Relaxed structures: K2SnTeO6

One point defect at a time was put into K2SnTeO6: O vacancy (site 2 of 2); Te interstitial. The perfect cell has 30 atoms. Its lattice was held, and the atoms relaxed.

K2SnTeO6 (R3), relaxed in HSE06:
{"group": "R3", "cell": {"a": 5.422, "c": 18.327}, "sites": [["K", "3a", 0, 0, 0.0011], ["K", "3a", 0, 0, 0.2815], ["O", "9b", 0.0714, 0.3574, 0.5347], ["O", "9b", 0.0724, 0.7252, 0.4123], ["Sn", "3a", 0, 0, 0.4771], ["Te", "3a", 0, 0, 0.8048]]}

K2SnTeO6 (R3), relaxed in PBEsol:
{"group": "R3", "cell": {"a": 5.445, "c": 18.134}, "sites": [["K", "3a", 0, 0, 0.0011], ["K", "3a", 0, 0, 0.2819], ["O", "9b", 0.0708, 0.357, 0.5364], ["O", "9b", 0.0724, 0.727, 0.4104], ["Sn", "3a", 0, 0, 0.4774], ["Te", "3a", 0, 0, 0.8045]]}

K2SnTeO6 (R3), relaxed in r2SCAN+D3(BJ):
{"group": "R3", "cell": {"a": 5.412, "c": 18.061}, "sites": [["K", "3a", 0, 0, 0.284], ["K", "3a", 0, 0, 0.9996], ["O", "9b", 0.0691, 0.3572, 0.5359], ["O", "9b", 0.0717, 0.7257, 0.4108], ["Sn", "3a", 0, 0, 0.4775], ["Te", "3a", 0, 0, 0.8044]]}

A neutral O vacancy (site 2 of 2) in K2SnTeO6 (R3), 30-atom cell, relaxed in HSE06:
29
Lattice="2.7109 1.5652 6.1091 -5.4219 -3.1303 6.1091 0 -9.391 0" pbc="T T T"
K -0.053 -3.094 0.988
O -0.585 -7.998 2.312
O -1.066 -5.107 2.292
O -0.997 -1.27 2.482
Sn 0.193 -6.307 3.165
Te -0.056 -9.385 3.569
Sn -2.713 -1.595 3.582
Te -2.722 -4.764 3.717
O 1.092 -4.989 4.497
O 0.437 -7.778 4.583
O -1.615 -9.561 4.667
O 0.959 -1.176 4.687
O -2.223 -3.108 4.842
K -2.745 -7.791 6.093
K 2.65 -7.799 6.071
K 0.103 -3.157 6.102
K -0.01 -6.187 7.11
K -2.545 -1.721 7.094
O -3.462 -9.094 8.413
O -3.276 -6.375 8.502
O -1.078 -4.322 8.519
O -3.933 -3.343 8.535
O -1.072 -8.003 8.593
O -0.467 -1.745 8.633
Sn -2.764 -4.664 9.591
Te -2.663 -7.795 9.667
O -1.731 -9.021 10.801
O -2.22 -6.305 10.792
O -1.715 -3.405 10.827

A neutral O vacancy (site 2 of 2) in K2SnTeO6 (R3), 30-atom cell, relaxed in PBEsol:
29
Lattice="2.7223 1.5717 6.0445 -5.4446 -3.1435 6.0445 0 -9.4304 0" pbc="T T T"
K -0.049 -3.114 0.973
O -1.075 -5.12 2.242
O -0.593 -8.023 2.266
O -1.001 -1.272 2.421
Sn 0.187 -6.331 3.137
Te -0.057 -9.425 3.542
Sn -2.726 -1.606 3.531
Te -2.718 -4.788 3.67
O 1.084 -5.014 4.491
O 0.423 -7.8 4.583
O -1.631 -9.617 4.653
O 0.975 -1.18 4.676
O -2.221 -3.123 4.807
K -2.749 -7.809 6.02
K 2.662 -7.847 6.004
K 0.094 -3.162 6.041
K 0 -6.215 7.02
K -2.566 -1.714 7.012
O -3.484 -9.132 8.298
O -3.294 -6.397 8.388
O -1.079 -4.345 8.392
O -3.943 -3.348 8.423
O -1.076 -8.033 8.472
O -0.471 -1.752 8.5
Sn -2.769 -4.682 9.489
Te -2.675 -7.828 9.574
O -1.731 -9.069 10.719
O -2.234 -6.327 10.719
O -1.712 -3.443 10.753

A neutral O vacancy (site 2 of 2) in K2SnTeO6 (R3), 30-atom cell, relaxed in r2SCAN:
29
Lattice="2.7139 1.5669 6.0702 -5.4277 -3.1337 6.0702 0 -9.4011 0" pbc="T T T"
K -0.05 -3.098 0.947
O -0.603 -7.997 2.299
O -1.064 -5.095 2.264
O -0.997 -1.272 2.447
Sn 0.183 -6.309 3.158
Sn -2.719 -1.607 3.546
Te -0.059 -9.397 3.556
Te -2.708 -4.782 3.692
O 1.087 -4.995 4.5
O 0.429 -7.785 4.588
O -1.623 -9.59 4.66
O 0.967 -1.179 4.676
O -2.212 -3.122 4.814
K -2.733 -7.778 6.058
K 2.654 -7.817 6.052
K 0.096 -3.152 6.091
K -0.002 -6.197 7.016
K -2.556 -1.701 7.023
O -3.474 -9.107 8.356
O -3.29 -6.38 8.439
O -1.072 -4.34 8.443
O -1.073 -8.009 8.522
O -3.935 -3.333 8.469
O -0.472 -1.754 8.557
Sn -2.764 -4.667 9.523
Te -2.666 -7.803 9.615
O -2.221 -6.307 10.746
O -1.727 -9.039 10.751
O -1.713 -3.413 10.769

A neutral O vacancy (site 2 of 2) in K2SnTeO6 (R3), 30-atom cell, relaxed in r2SCAN+D3(BJ):
29
Lattice="2.7058 1.5622 6.0205 -5.4116 -3.1244 6.0205 0 -9.3732 0" pbc="T T T"
K -0.045 -3.091 0.925
O -1.061 -5.065 2.242
O -0.615 -7.969 2.28
O -0.991 -1.271 2.417
Sn 0.176 -6.288 3.136
Te -0.062 -9.369 3.531
Sn -2.712 -1.609 3.51
Te -2.69 -4.777 3.666
O 1.082 -4.98 4.478
O -1.623 -9.57 4.632
O 0.42 -7.761 4.566
O 0.967 -1.176 4.647
O -2.193 -3.123 4.776
K 2.642 -7.799 6.01
K -2.71 -7.735 6.003
K 0.093 -3.139 6.053
K -0.003 -6.18 6.932
K -2.553 -1.683 6.951
O -3.468 -9.079 8.282
O -1.07 -7.985 8.443
O -3.285 -6.359 8.366
O -1.061 -4.339 8.367
O -3.922 -3.312 8.396
O -0.48 -1.757 8.482
Sn -2.753 -4.651 9.443
Te -2.659 -7.781 9.54
O -1.721 -9.019 10.672
O -2.211 -6.289 10.669
O -1.702 -3.404 10.691

A neutral Te interstitial in K2SnTeO6 (R3), 30-atom cell, relaxed in HSE06:
31
Lattice="2.7109 1.5652 6.1091 -5.4219 -3.1303 6.1091 0 -9.391 0" pbc="T T T"
K 0.131 -2.876 0.886
O -0.924 -1.277 2.47
O -0.621 -8.003 2.583
O -0.972 -4.819 2.663
Sn -2.643 -1.649 3.487
Sn 0.054 -6.325 3.612
Te 0.051 -0.056 3.628
Te -2.684 -4.745 3.652
O 1.334 -4.866 4.601
O 1.133 -1.289 4.624
O -1.489 -9.792 4.747
O 0.637 -7.946 4.749
O -1.673 -6.006 4.726
O -2.222 -3.259 4.754
K -2.809 -7.956 6.04
K -5.404 -12.423 6.12
K -0.424 -2.464 6.181
Te 1.891 -4.274 6.595
K -2.938 -10.906 7.091
K -0.319 -6.361 7.105
O -1.124 -8.319 8.337
O -3.177 -6.432 8.347
O -0.881 -4.341 8.521
O -3.861 -3.397 8.496
O -3.669 -9.152 8.603
O -0.558 -1.742 8.602
Te -2.568 -7.872 9.503
Sn -2.646 -4.731 9.495
O -1.83 -6.371 10.404
O -1.601 -9.05 10.694
O -1.571 -3.468 10.782

A neutral Te interstitial in K2SnTeO6 (R3), 30-atom cell, relaxed in PBEsol:
31
Lattice="2.7223 1.5717 6.0445 -5.4446 -3.1435 6.0445 0 -9.4304 0" pbc="T T T"
K 0.126 -2.874 0.857
O -0.95 -1.282 2.407
O -0.614 -8.026 2.508
O -0.935 -4.769 2.658
Sn -2.667 -1.653 3.447
Sn 0.052 -6.355 3.584
Te -2.713 -4.76 3.605
Te 0.045 -0.063 3.597
O 1.316 -4.889 4.606
O 1.149 -1.306 4.601
O -1.505 -9.865 4.744
O -1.698 -6.042 4.691
O -2.295 -3.267 4.745
O 0.627 -7.966 4.751
K -5.394 -12.468 6.046
K -2.81 -8.007 5.982
K -0.414 -2.566 6.06
Te 1.934 -4.267 6.601
K -2.879 -10.96 7.04
K -0.271 -6.406 7.026
O -1.138 -8.355 8.222
O -3.194 -6.456 8.217
O -0.877 -4.362 8.373
O -3.884 -3.426 8.355
O -3.696 -9.189 8.487
O -0.563 -1.741 8.46
Te -2.588 -7.897 9.414
Sn -2.665 -4.751 9.363
O -1.844 -6.375 10.324
O -1.602 -9.068 10.634
O -1.609 -3.479 10.666

A neutral Te interstitial in K2SnTeO6 (R3), 30-atom cell, relaxed in r2SCAN:
31
Lattice="2.7139 1.5669 6.0702 -5.4277 -3.1337 6.0702 0 -9.4011 0" pbc="T T T"
K 0.096 -2.856 0.847
O -0.935 -1.266 2.442
O -0.651 -8.005 2.593
O -0.945 -4.783 2.681
Sn -2.655 -1.647 3.459
Sn 0.048 -6.331 3.621
Te -2.697 -4.745 3.623
Te 0.047 -0.058 3.628
O 1.325 -4.851 4.592
O 1.138 -1.314 4.601
O -1.691 -6.007 4.726
O -1.495 -9.826 4.755
O 0.641 -7.953 4.768
O -2.282 -3.255 4.751
K -2.818 -7.965 6.008
K -5.362 -12.426 6.102
K -0.414 -2.564 6.114
Te 1.954 -4.28 6.578
K -2.872 -10.901 7.036
K -0.271 -6.394 7.062
O -1.144 -8.349 8.246
O -3.205 -6.437 8.259
O -0.875 -4.343 8.426
O -3.87 -3.38 8.428
O -3.689 -9.178 8.55
O -0.549 -1.738 8.512
Te -2.58 -7.878 9.428
Sn -2.655 -4.735 9.402
O -1.809 -6.369 10.307
O -1.608 -9.05 10.634
O -1.598 -3.47 10.7

A neutral Te interstitial in K2SnTeO6 (R3), 30-atom cell, relaxed in r2SCAN+D3(BJ):
31
Lattice="2.7058 1.5622 6.0205 -5.4116 -3.1244 6.0205 0 -9.3732 0" pbc="T T T"
K 0.063 -2.844 0.826
O -0.934 -1.25 2.415
O -0.675 -7.976 2.601
O -0.929 -4.746 2.685
Sn -2.652 -1.638 3.422
Sn 0.043 -6.311 3.616
Te -2.691 -4.727 3.593
Te 0.045 -0.057 3.614
O 1.319 -4.823 4.564
O 1.132 -1.327 4.566
O -1.49 -9.81 4.738
O -1.693 -5.978 4.714
O -2.314 -3.237 4.728
O 0.645 -7.932 4.758
K -2.812 -7.936 5.954
K -0.405 -2.63 6.043
K -5.317 -12.386 6.059
Te 1.992 -4.277 6.532
K -2.825 -10.857 6.969
K -0.236 -6.386 7.015
O -1.155 -8.335 8.15
O -3.216 -6.416 8.172
O -0.867 -4.327 8.337
O -3.861 -3.346 8.359
O -0.534 -1.731 8.419
O -3.691 -9.159 8.48
Te -2.58 -7.852 9.337
Sn -2.651 -4.719 9.305
O -1.79 -6.348 10.198
O -1.61 -9.019 10.542
O -1.605 -3.46 10.606
